Relaxed structures from a DFT study of P on C's site next to interstitial F in SiC (P63mc)

They can include metastable forms and reference structures, such as a clean host or a free molecule. Learned potentials proposed many of the starting structures, and made any amorphous part.

A periodic cell (C79FPSi80), relaxed in HSE06:
161
Lattice="-6.1457 10.6446 0 7.6821 -2.6612 -10.0564 -12.2914 -5.3223 0" pbc="T T T"
Si 4.612 -2.66 -10.053
Si -9.212 -0.001 -10.051
Si 3.074 0.002 -10.054
Si -10.749 2.661 -10.054
Si -4.614 2.658 -10.052
Si 1.536 2.661 -10.053
Si 0.002 5.322 -10.051
Si -0.009 -5.324 -10.049
Si 1.539 -2.651 -10.049
Si 0.005 -0.002 -10.039
Si -1.536 2.656 -10.048
Si -3.077 5.322 -10.047
C -4.691 -2.686 -8.275
C -1.457 -2.684 -8.269
C -3.075 -5.361 -8.23
C -6.149 -5.334 -8.169
C -7.699 -2.658 -8.178
C 1.554 -2.654 -8.167
C 4.614 -2.663 -8.17
C -9.219 -0.002 -8.169
C -6.148 -0.003 -8.176
C 0.004 0.001 -8.163
C 3.076 0.002 -8.17
C -3.077 0.078 -8.221
C -10.754 2.656 -8.171
C -7.683 2.655 -8.173
C -4.619 2.671 -8.168
C -1.531 2.674 -8.167
C 1.532 2.664 -8.172
C -6.148 5.315 -8.161
C -3.075 5.324 -8.165
C 0 5.324 -8.17
Si -3.075 -3.547 -7.791
Si -4.608 -6.218 -7.554
Si -6.168 -3.553 -7.57
Si 0.02 -3.549 -7.563
Si -3.076 1.795 -7.556
Si -7.689 4.426 -7.553
Si -7.679 -0.884 -7.544
Si -4.587 -0.898 -7.541
Si -1.562 -0.894 -7.539
Si 1.536 -0.879 -7.537
Si 4.608 -0.89 -7.544
Si -9.218 1.77 -7.545
Si -6.147 1.764 -7.545
Si -0.002 1.773 -7.541
Si 3.064 1.777 -7.547
Si -4.614 4.434 -7.54
Si -1.536 4.438 -7.542
Si 1.535 4.436 -7.544
Si -3.065 7.098 -7.543
Si 0.001 7.093 -7.545
F -3.074 -1.773 -6.863
C -7.676 -6.209 -5.655
C -9.238 -3.546 -5.655
C -6.202 -3.546 -5.66
C -10.761 -0.879 -5.654
C -12.302 1.754 -5.655
C -9.221 1.771 -5.652
C -6.151 1.781 -5.651
C -3.078 1.782 -5.657
C -10.784 4.379 -5.65
C -4.613 4.437 -5.651
C -1.545 4.432 -5.653
C -6.089 7.102 -5.655
C -3.053 7.095 -5.653
P -3.074 -3.628 -5.613
C -7.702 -0.882 -5.648
C 1.557 -0.878 -5.643
C -4.698 -0.808 -5.605
C -1.448 -0.8 -5.604
C 0.008 1.803 -5.65
C -7.662 4.39 -5.65
Si -9.206 -5.317 -5.031
Si -6.151 -5.323 -5.028
Si -7.723 -2.655 -5.032
Si -9.231 0.001 -5.03
Si -6.196 0.039 -4.999
Si -3.074 0.018 -5.013
Si 0.055 0.054 -5.001
Si -10.777 2.617 -5.028
Si -7.67 2.634 -5.029
Si -13.82 2.661 -5.035
Si -4.611 2.662 -5.03
Si -1.543 2.661 -5.035
Si 1.533 2.676 -5.034
Si -6.141 5.323 -5.026
Si -3.075 5.321 -5.034
Si -0.012 5.311 -5.033
Si -4.565 7.991 -5.028
Si -4.818 -2.537 -4.94
Si -1.327 -2.532 -4.941
Si -9.224 5.041 -4.901
C -10.755 -2.661 -3.152
C -12.3 -0.005 -3.151
C -13.826 2.663 -3.155
C -1.542 2.657 -3.15
C -3.08 5.32 -3.152
C -9.209 -5.321 -3.146
C -7.686 -2.659 -3.145
C -4.638 -2.65 -3.09
C -9.222 0.002 -3.144
C -6.161 0.008 -3.12
C -3.073 0.005 -3.13
C 0.019 0.011 -3.121
C -10.758 2.653 -3.142
C -7.684 2.659 -3.144
C -4.613 2.661 -3.143
C -12.291 5.323 -3.145
C -9.221 5.277 -3.067
C -6.147 5.322 -3.143
C -7.655 7.997 -3.092
C -4.601 7.987 -3.14
Si -10.741 -4.433 -2.513
Si -7.681 -4.433 -2.511
Si -12.296 -1.782 -2.53
Si -9.223 -1.776 -2.524
Si -6.172 -1.76 -2.473
Si -3.073 -1.763 -2.501
Si -13.838 0.89 -2.532
Si -10.763 0.879 -2.516
Si -7.684 0.894 -2.508
Si -4.613 0.891 -2.505
Si -1.53 0.89 -2.508
Si -12.294 3.545 -2.517
Si -9.217 3.511 -2.466
Si -6.146 3.546 -2.51
Si -3.074 3.547 -2.516
Si -15.355 3.55 -2.513
Si -10.765 6.201 -2.494
Si -7.673 6.202 -2.496
Si -4.608 6.211 -2.514
Si -6.117 8.886 -2.477
C -12.294 -1.788 -0.65
C -13.848 0.896 -0.656
C -10.747 -4.451 -0.636
C -9.218 -1.783 -0.645
C -6.156 -1.769 -0.596
C -10.759 0.885 -0.633
C -7.667 0.9 -0.637
C -4.605 0.889 -0.617
C -1.533 0.884 -0.619
C -15.362 3.548 -0.626
C -9.212 3.537 -0.603
C -6.145 3.55 -0.621
C -3.071 3.548 -0.624
C -12.298 3.552 -0.635
C -13.826 6.211 -0.622
C -10.757 6.208 -0.61
C -7.682 6.209 -0.614
C -4.614 6.211 -0.625
C -9.219 8.869 -0.615
C -6.137 8.872 -0.602
Si -12.324 -0.003 -0.06
Si -9.193 0.001 -0.052
Si -10.755 -2.684 -0.044
Si -13.828 2.66 -0.001
Si -10.761 2.671 -0.007
Si -1.535 2.659 -0.004
Si -15.361 5.317 -0.001
Si -3.078 5.326 -0.008

A periodic cell (C79FPSi80), relaxed in DD-r2SCAN (15.1% exact exchange):
161
Lattice="-6.1389 10.6329 0 7.6736 -2.6582 -10.0476 -12.2778 -5.3164 0" pbc="T T T"
Si -0.009 -5.318 -10.04
Si 4.606 -2.657 -10.043
Si 1.537 -2.648 -10.039
Si -9.202 -0.001 -10.041
Si 0.004 -0.001 -10.029
Si 3.071 0.003 -10.045
Si -10.737 2.658 -10.044
Si -4.609 2.656 -10.042
Si -1.534 2.654 -10.039
Si 1.535 2.658 -10.044
Si -3.073 5.317 -10.037
Si 0.002 5.316 -10.041
C -4.686 -2.685 -8.268
C -1.455 -2.683 -8.262
C -3.072 -5.355 -8.222
C -6.142 -5.328 -8.162
C -7.691 -2.655 -8.17
C 1.552 -2.651 -8.159
C 4.609 -2.66 -8.162
C -9.209 -0.002 -8.162
C -6.141 -0.003 -8.168
C 0.004 0.001 -8.156
C 3.072 0.003 -8.162
C -3.074 0.082 -8.217
C -10.742 2.653 -8.164
C -7.674 2.652 -8.166
C -4.614 2.669 -8.161
C -1.529 2.672 -8.16
C 1.53 2.661 -8.164
C -6.141 5.309 -8.154
C -3.071 5.318 -8.158
C 0 5.319 -8.162
Si -3.072 -3.543 -7.782
Si -6.162 -3.549 -7.563
Si 0.019 -3.545 -7.557
Si -4.603 -6.212 -7.547
Si -7.671 -0.883 -7.537
Si -4.579 -0.897 -7.534
Si -1.563 -0.893 -7.532
Si 1.534 -0.878 -7.53
Si 4.603 -0.889 -7.537
Si -9.208 1.768 -7.538
Si -6.14 1.762 -7.538
Si -3.073 1.794 -7.55
Si -0.002 1.771 -7.534
Si 3.061 1.776 -7.54
Si -7.68 4.421 -7.546
Si -4.609 4.43 -7.533
Si -1.534 4.434 -7.534
Si 1.533 4.431 -7.537
Si -3.062 7.09 -7.535
Si 0.001 7.085 -7.538
F -3.071 -1.763 -6.869
C -6.195 -3.542 -5.654
C -3.075 1.78 -5.651
C -7.668 -6.202 -5.649
P -3.071 -3.622 -5.607
C -9.227 -3.541 -5.65
C -10.749 -0.878 -5.648
C -7.694 -0.88 -5.642
C 1.555 -0.877 -5.638
C -4.692 -0.808 -5.598
C -1.447 -0.8 -5.597
C -12.288 1.752 -5.65
C -9.211 1.769 -5.646
C -6.144 1.779 -5.645
C 0.008 1.801 -5.644
C -10.772 4.375 -5.644
C -7.654 4.386 -5.644
C -4.608 4.432 -5.645
C -1.543 4.427 -5.647
C -6.083 7.095 -5.649
C -3.05 7.088 -5.648
Si -9.196 -5.311 -5.025
Si -6.144 -5.317 -5.023
Si -7.714 -2.652 -5.027
Si -9.221 0 -5.025
Si -6.188 0.039 -4.995
Si -3.071 0.019 -5.006
Si 0.053 0.053 -4.996
Si -10.765 2.614 -5.023
Si -7.662 2.631 -5.024
Si -13.805 2.658 -5.029
Si -4.606 2.659 -5.025
Si -1.541 2.659 -5.029
Si 1.531 2.673 -5.029
Si -6.134 5.317 -5.02
Si -3.071 5.315 -5.028
Si -0.011 5.306 -5.028
Si -4.56 7.983 -5.023
Si -4.812 -2.535 -4.935
Si -1.327 -2.53 -4.936
Si -9.213 5.039 -4.898
C -13.811 2.661 -3.152
C -9.199 -5.314 -3.143
C -10.743 -2.658 -3.149
C -7.678 -2.656 -3.141
C -4.633 -2.647 -3.088
C -12.286 -0.005 -3.148
C -9.212 0.002 -3.141
C -6.154 0.008 -3.117
C -3.07 0.006 -3.126
C 0.019 0.012 -3.118
C -10.746 2.65 -3.138
C -7.675 2.656 -3.14
C -4.607 2.658 -3.14
C -1.541 2.654 -3.147
C -12.277 5.317 -3.142
C -9.211 5.271 -3.066
C -6.141 5.317 -3.14
C -3.076 5.314 -3.148
C -7.646 7.988 -3.089
C -4.595 7.979 -3.137
Si -10.729 -4.428 -2.51
Si -7.672 -4.428 -2.509
Si -12.283 -1.78 -2.527
Si -9.213 -1.774 -2.521
Si -6.165 -1.757 -2.471
Si -3.07 -1.761 -2.497
Si -13.822 0.889 -2.529
Si -10.751 0.879 -2.513
Si -7.676 0.893 -2.505
Si -4.609 0.89 -2.502
Si -1.528 0.889 -2.504
Si -15.338 3.547 -2.51
Si -12.281 3.541 -2.514
Si -9.207 3.508 -2.464
Si -6.139 3.542 -2.507
Si -3.071 3.543 -2.513
Si -10.754 6.194 -2.491
Si -7.664 6.195 -2.493
Si -4.603 6.204 -2.511
Si -6.111 8.876 -2.474
C -13.832 0.895 -0.654
C -10.735 -4.445 -0.635
C -12.281 -1.786 -0.649
C -9.208 -1.781 -0.644
C -6.149 -1.766 -0.596
C -10.747 0.885 -0.632
C -7.659 0.899 -0.636
C -4.6 0.888 -0.616
C -1.531 0.883 -0.617
C -15.345 3.544 -0.624
C -12.284 3.548 -0.635
C -9.201 3.534 -0.604
C -6.138 3.546 -0.62
C -3.068 3.544 -0.623
C -13.811 6.204 -0.621
C -10.745 6.201 -0.61
C -7.674 6.202 -0.614
C -4.609 6.204 -0.624
C -9.209 8.86 -0.613
C -6.13 8.862 -0.601
Si -12.311 -0.003 -0.058
Si -9.183 0.001 -0.05
Si -10.744 -2.68 -0.043
Si -13.813 2.657 0
Si -10.749 2.669 -0.008
Si -1.533 2.656 -0.003
Si -15.344 5.311 -0.001
Si -3.075 5.32 -0.007

A periodic cell (C79FPSi80), relaxed in r2SCAN:
161
Lattice="-6.1558 10.6621 0 7.6947 -2.6655 -10.0771 -12.3115 -5.3311 0" pbc="T T T"
Si -0.009 -5.333 -10.069
Si 1.541 -2.656 -10.068
Si 4.619 -2.664 -10.073
Si -9.227 -0.001 -10.07
Si 0.005 -0.001 -10.059
Si 3.079 0.003 -10.074
Si -10.767 2.666 -10.073
Si -4.622 2.663 -10.071
Si -1.538 2.661 -10.068
Si 1.539 2.665 -10.073
Si -3.082 5.331 -10.067
Si 0.002 5.331 -10.07
C -4.7 -2.692 -8.292
C -1.459 -2.69 -8.286
C -3.08 -5.37 -8.247
C -6.159 -5.342 -8.186
C -7.712 -2.662 -8.195
C 1.556 -2.658 -8.184
C 4.621 -2.667 -8.186
C -9.235 -0.002 -8.186
C -6.159 -0.003 -8.193
C 0.005 0.002 -8.18
C 3.081 0.003 -8.187
C -3.082 0.083 -8.241
C -10.771 2.66 -8.188
C -7.695 2.659 -8.19
C -4.627 2.676 -8.185
C -1.533 2.679 -8.184
C 1.535 2.669 -8.188
C -6.158 5.324 -8.178
C -3.08 5.333 -8.182
C 0 5.333 -8.187
Si -3.08 -3.554 -7.805
Si -4.616 -6.229 -7.569
Si -6.179 -3.558 -7.586
Si 0.019 -3.555 -7.579
Si -7.692 -0.885 -7.559
Si -4.595 -0.898 -7.557
Si -1.565 -0.894 -7.555
Si 1.539 -0.88 -7.552
Si 4.616 -0.891 -7.559
Si -9.233 1.773 -7.56
Si -6.157 1.767 -7.56
Si -3.081 1.798 -7.572
Si -0.002 1.776 -7.556
Si 3.069 1.781 -7.562
Si -7.701 4.433 -7.568
Si -4.622 4.442 -7.555
Si -1.538 4.446 -7.556
Si 1.538 4.444 -7.559
Si -3.071 7.11 -7.558
Si 0.001 7.105 -7.56
F -3.079 -1.768 -6.887
C -7.689 -6.219 -5.666
C -9.253 -3.551 -5.666
C -6.212 -3.552 -5.671
C -10.779 -0.881 -5.665
C -7.715 -0.883 -5.659
C 1.56 -0.879 -5.655
C -12.322 1.757 -5.666
C -9.237 1.773 -5.663
C -6.161 1.784 -5.662
C -3.083 1.785 -5.668
C 0.008 1.805 -5.661
C -10.802 4.387 -5.661
C -7.675 4.398 -5.661
C -4.621 4.444 -5.662
C -1.547 4.44 -5.664
C -6.1 7.114 -5.666
C -3.059 7.107 -5.664
P -3.079 -3.632 -5.624
C -4.706 -0.81 -5.614
C -1.45 -0.802 -5.614
Si -9.221 -5.326 -5.04
Si -6.161 -5.332 -5.037
Si -7.735 -2.66 -5.042
Si -1.331 -2.537 -4.95
Si -9.246 0 -5.039
Si -6.206 0.039 -5.009
Si -3.08 0.019 -5.02
Si 0.054 0.053 -5.01
Si -10.794 2.621 -5.037
Si -7.683 2.638 -5.038
Si -13.843 2.666 -5.044
Si -4.619 2.667 -5.04
Si -1.545 2.666 -5.044
Si 1.535 2.68 -5.044
Si -6.151 5.332 -5.035
Si -3.079 5.33 -5.043
Si -0.011 5.32 -5.042
Si -4.573 8.005 -5.038
Si -4.825 -2.543 -4.95
Si -9.239 5.053 -4.913
C -9.224 -5.329 -3.153
C -10.772 -2.665 -3.159
C -7.699 -2.663 -3.151
C -12.32 -0.005 -3.157
C -9.237 0.002 -3.151
C -13.849 2.668 -3.161
C -1.545 2.662 -3.156
C -12.311 5.332 -3.151
C -3.085 5.329 -3.158
C -4.646 -2.654 -3.097
C -6.172 0.008 -3.125
C -3.078 0.006 -3.135
C 0.019 0.012 -3.127
C -10.775 2.657 -3.148
C -7.696 2.663 -3.149
C -4.62 2.665 -3.149
C -9.236 5.286 -3.075
C -6.157 5.331 -3.149
C -7.667 8.01 -3.098
C -4.608 8.001 -3.146
Si -10.758 -4.44 -2.517
Si -7.694 -4.44 -2.516
Si -12.316 -1.785 -2.535
Si -9.238 -1.779 -2.529
Si -6.182 -1.762 -2.478
Si -3.078 -1.766 -2.504
Si -13.86 0.891 -2.536
Si -10.781 0.881 -2.521
Si -7.697 0.895 -2.512
Si -4.621 0.892 -2.509
Si -1.532 0.891 -2.512
Si -9.232 3.517 -2.472
Si -15.38 3.557 -2.518
Si -12.315 3.551 -2.521
Si -6.156 3.552 -2.515
Si -3.079 3.553 -2.521
Si -10.783 6.211 -2.498
Si -7.685 6.212 -2.501
Si -4.615 6.221 -2.518
Si -6.128 8.901 -2.481
C -12.314 -1.791 -0.651
C -13.87 0.898 -0.656
C -10.765 -4.457 -0.637
C -9.234 -1.786 -0.647
C -6.166 -1.771 -0.598
C -10.777 0.887 -0.634
C -7.68 0.902 -0.638
C -4.613 0.891 -0.618
C -1.535 0.885 -0.619
C -9.226 3.544 -0.605
C -15.387 3.554 -0.627
C -12.318 3.558 -0.636
C -6.154 3.556 -0.622
C -3.076 3.554 -0.625
C -13.849 6.221 -0.623
C -10.774 6.218 -0.611
C -7.695 6.22 -0.615
C -4.622 6.221 -0.626
C -9.234 8.884 -0.615
C -6.147 8.887 -0.603
Si -12.344 -0.003 -0.058
Si -10.773 -2.688 -0.042
Si -9.208 0 -0.05
Si -13.851 2.664 -0.001
Si -10.779 2.677 -0.007
Si -1.537 2.663 -0.003
Si -15.386 5.326 -0.001
Si -3.083 5.335 -0.007
